Relaxed structures from a DFT study of CHCHCCHCHC adsorbed on Co(0001)

They can include metastable forms and reference structures, such as a clean host or a free molecule. Learned potentials proposed many of the starting structures, and made any amorphous part.

A slab (C6Co64H4, net moment 100.5 μB), relaxed in rev-vdW-DF2 with the first 32 atoms held:
74
Lattice="9.913 0 0 -4.9565 8.5849 0 0 0 22.5" pbc="T T F"
Co 0 1.431 6
Co 2.478 1.431 6
Co 4.957 1.431 6
Co 7.435 1.431 6
Co -1.239 3.577 6
Co 1.239 3.577 6
Co 3.717 3.577 6
Co 6.196 3.577 6
Co -2.478 5.723 6
Co 0 5.723 6
Co 2.478 5.723 6
Co 4.957 5.723 6
Co -3.717 7.87 6
Co -1.239 7.87 6
Co 1.239 7.87 6
Co 3.717 7.87 6
Co 1.239 0.715 8.001
Co 3.717 0.715 8.001
Co 6.196 0.715 8.001
Co 8.674 0.715 8.001
Co 0 2.862 8.001
Co 2.478 2.862 8.001
Co 4.957 2.862 8.001
Co 7.435 2.862 8.001
Co -1.239 5.008 8.001
Co 1.239 5.008 8.001
Co 3.717 5.008 8.001
Co 6.196 5.008 8.001
Co -2.478 7.154 8.001
Co 0 7.154 8.001
Co 2.478 7.154 8.001
Co 4.957 7.154 8.001
Co 0.027 1.424 10.036
Co 2.471 1.419 10.044
Co 4.959 1.434 10.032
Co 7.434 1.427 10.023
Co -1.234 3.576 10.026
Co 1.252 3.58 10.03
Co 3.723 3.572 10.035
Co 6.204 3.584 10.028
Co -2.484 5.724 10.047
Co 0.007 5.718 10.032
Co 2.496 5.724 10.026
Co 4.965 5.72 10.039
Co -1.238 7.867 10.021
Co 1.251 7.868 10.033
Co 3.721 7.866 10.015
Co -3.723 7.872 10.07
Co 7.427 2.847 11.946
Co 0.018 2.884 11.948
Co 3.735 0.733 11.959
Co 6.179 0.726 11.964
Co 8.68 0.797 11.966
Co 2.476 2.858 11.975
Co 4.965 2.875 11.973
Co -1.204 5 11.992
Co 1.26 5.014 11.961
Co 3.722 4.981 11.971
Co 2.429 7.139 12.04
Co -2.41 7.191 12.015
Co 0.034 7.163 11.952
Co 1.235 0.745 12.108
Co 6.189 4.971 12.052
Co 4.936 7.095 12.08
C 3.608 7.923 13.173
C -2.506 5.65 13.4
C -3.845 7.704 13.507
H -1.716 5.043 13.93
C 9.065 0.378 14.011
C -2.789 6.894 14.034
C 0.596 0.332 14.108
H 8.455 0.987 14.685
H 1.135 0.884 14.888
H -2.209 7.234 14.904

A slab (C6Co64H4, net moment 100.2 μB), relaxed in rev-vdW-DF2 with the first 32 atoms held:
74
Lattice="9.913 0 0 -4.9565 8.5849 0 0 0 22.5" pbc="T T F"
Co 0 1.431 6
Co 2.478 1.431 6
Co 4.957 1.431 6
Co 7.435 1.431 6
Co -1.239 3.577 6
Co 1.239 3.577 6
Co 3.717 3.577 6
Co 6.196 3.577 6
Co -2.478 5.723 6
Co 0 5.723 6
Co 2.478 5.723 6
Co 4.957 5.723 6
Co -3.717 7.87 6
Co -1.239 7.87 6
Co 1.239 7.87 6
Co 3.717 7.87 6
Co 1.239 0.715 8.001
Co 3.717 0.715 8.001
Co 6.196 0.715 8.001
Co 8.674 0.715 8.001
Co 0 2.862 8.001
Co 2.478 2.862 8.001
Co 4.957 2.862 8.001
Co 7.435 2.862 8.001
Co -1.239 5.008 8.001
Co 1.239 5.008 8.001
Co 3.717 5.008 8.001
Co 6.196 5.008 8.001
Co -2.478 7.154 8.001
Co 0 7.154 8.001
Co 2.478 7.154 8.001
Co 4.957 7.154 8.001
Co 0.014 1.428 10.049
Co 2.487 1.417 10.039
Co 4.952 1.415 10.045
Co 7.459 1.424 10.032
Co -1.236 3.572 10.031
Co 1.247 3.571 10.027
Co 3.725 3.577 10.033
Co 6.197 3.565 10.036
Co -2.48 5.706 9.998
Co 0 5.711 10.008
Co 2.483 5.732 10.037
Co 4.967 5.72 10.016
Co -1.248 7.872 10.039
Co 1.247 7.871 10.018
Co -3.723 7.862 10.07
Co 3.72 7.866 10.059
Co -0.031 7.103 11.945
Co 8.696 0.742 12.005
Co 1.246 0.786 12.036
Co 6.22 0.767 12.005
Co -0.003 2.902 11.967
Co 2.495 2.893 11.961
Co 4.957 2.864 11.973
Co 7.431 2.873 11.972
Co -1.253 5.01 11.954
Co 1.244 4.99 11.957
Co 3.723 5.039 11.967
Co 6.19 5.03 11.962
Co -2.483 7.114 11.996
Co 3.735 0.729 12.062
Co 2.473 7.129 12.072
Co 4.913 7.156 12.058
C 1.177 7.905 13.187
C -2.383 8.24 13.535
C -4.867 8.453 13.473
C 0.024 7.605 13.941
C 3.878 0.031 14.001
C 1.345 0.203 14.052
H 9.126 0.244 14.051
H -0.007 6.753 14.636
H 3.975 0.844 14.741
H 1.387 0.873 14.926

A slab (C6Co64H4, net moment 100.7 μB), relaxed in rev-vdW-DF2 with the first 32 atoms held:
74
Lattice="9.913 0 0 -4.9565 8.5849 0 0 0 22.5" pbc="T T F"
Co 0 1.431 6
Co 2.478 1.431 6
Co 4.957 1.431 6
Co 7.435 1.431 6
Co -1.239 3.577 6
Co 1.239 3.577 6
Co 3.717 3.577 6
Co 6.196 3.577 6
Co -2.478 5.723 6
Co 0 5.723 6
Co 2.478 5.723 6
Co 4.957 5.723 6
Co -3.717 7.87 6
Co -1.239 7.87 6
Co 1.239 7.87 6
Co 3.717 7.87 6
Co 1.239 0.715 8.001
Co 3.717 0.715 8.001
Co 6.196 0.715 8.001
Co 8.674 0.715 8.001
Co 0 2.862 8.001
Co 2.478 2.862 8.001
Co 4.957 2.862 8.001
Co 7.435 2.862 8.001
Co -1.239 5.008 8.001
Co 1.239 5.008 8.001
Co 3.717 5.008 8.001
Co 6.196 5.008 8.001
Co -2.478 7.154 8.001
Co 0 7.154 8.001
Co 2.478 7.154 8.001
Co 4.957 7.154 8.001
Co 0.025 1.425 10.042
Co 2.477 1.419 10.035
Co 4.968 1.436 10.029
Co 7.446 1.427 10.03
Co -1.232 3.581 10.034
Co 1.25 3.58 10.023
Co 3.722 3.567 10.029
Co 6.205 3.583 10.033
Co 0.004 5.725 10.034
Co 2.489 5.723 10.023
Co 4.955 5.715 10.027
Co -1.226 7.871 10.026
Co 1.257 7.871 10.033
Co 3.729 7.861 10.032
Co -2.485 5.73 10.051
Co -3.721 7.86 10.051
Co 3.753 0.746 11.961
Co 6.189 0.73 11.967
Co 8.685 0.795 11.993
Co 0.008 2.895 11.951
Co 2.47 2.856 11.962
Co 4.964 2.874 11.97
Co 7.432 2.86 11.953
Co -1.239 5.029 12.005
Co 1.236 5.014 11.958
Co 3.684 4.963 11.958
Co 6.152 4.962 12.037
Co 2.428 7.131 12.04
Co -2.347 7.235 12.047
Co 0.042 7.167 11.96
Co 1.263 0.731 12.075
Co 4.918 7.074 12.096
C 3.591 7.911 13.189
C -2.531 5.667 13.363
C -3.755 7.857 13.358
C -3.673 6.463 13.798
C 9.064 0.329 14.057
C 0.596 0.391 14.063
H -1.974 5.16 14.174
H 5.745 6.218 14.75
H 8.46 0.886 14.779
H 1.14 0.987 14.802
